Computed properties of AgCr2BiF8 (I422)

This crystal was built from AgCu2BiF8 (I422; itself a constructed crystal) by replacing Cu by Cr.

Method
We optimised the atoms and lattice with plane-wave HSE06 in our DFT code, keeping the symmetry. For comparison we relaxed it with r2SCAN (our DFT code) and the machine-learned potential PET-OMat-S.

Computing times, on virtual CPUs of a shared AMD EPYC server
Method | k-points | One run
HSE06 (our DFT code) | 3×3×3 | 62 s on 2 CPUs
r2SCAN (our DFT code) | 6×6×6 | 2.4 min on 1 CPU
r2SCAN+rVV10 (our DFT code) | 6×6×6 | 84 s on 1 CPU
HISS (our DFT code) | 3×3×3 | 62 s on 2 CPUs
PET-OMat-S | n/a | under 1 s on 1 CPU
PBEsol+DMFT (w2dynamics) | 6×6×6 | not given
One run is the wall time to compute the 12-atom cell from scratch, at fixed geometry with those k-points, plus any analysis of its bands, orbitals and charges, which differs between methods. Semilocal runs correct the energies, forces and stresses of HSE06 (our DFT code) and HISS (our DFT code) for a coarse k-mesh, and a single run's time leaves them out. DMFT's k-points and times are for primitive cells, which can have fewer atoms, and one run covers its bands and all the iterations of its loop.

Spin-orbit coupling is left out of the properties listed below, though the crystal holds Bi. The HSE06 k-mesh is coarse, which can put its gap about 0.05 eV off. Bulk AgCr2BiF8 was computed with parallel spins. At its relaxed geometry under PBEsol, the lower of two antiparallel starts ends within 15 meV per magnetic atom, so the true order is left open.

Structure
{"space_group": "I422 (No. 97)", "abc_angstrom": [5.665, 5.665, 10.737], "angles": [90, 90, 90], "sites": [["F", "16k", 0.3381, 0.1931, 0.1231], ["Cr", "4d", 0, 0.5, 0.25], ["Ag", "2a", 0, 0, 0], ["Bi", "2b", 0, 0, 0.5]]}

Properties
Property | HSE06 | r2SCAN | PET-OMat-S
Band gap (eV) | 3.86 | 2.07 | n/a
Formation energy (eV/atom) | −2.416 | −2.427 | n/a
Spin moment per atom (μB) | 0.67 | 0.67 | n/a
Volume per atom (Å³) | 14.36 | 13.99 | 14.70
Bulk modulus (GPa) | n/a | n/a | 62

The hybrid HISS in our DFT code disagrees on the band gap, giving 4.97 eV. Local-orbital LDA in the program CP2K disagrees on the band gap, giving 1.00 eV. TASK in the program GPAW has no result, as it didn't converge within the allowed steps. Dynamical mean-field theory (PBEsol+DMFT in w2dynamics; U = 5.7 eV and J = 0.7 eV on Cr d; a static U of 12 eV on F p) describes the paramagnet at 600 K. Such results depend on U and J, and a gap is typically 0.6 eV off. The paramagnet is an insulator, whose states are 5% Cr d just below the gap and 84% just above. It has a gap of about 3.2 eV and unscreened d moments of up to 3.9 μB.

Stability
At 0 K, HSE06 finds no imaginary vibration at the zone centre.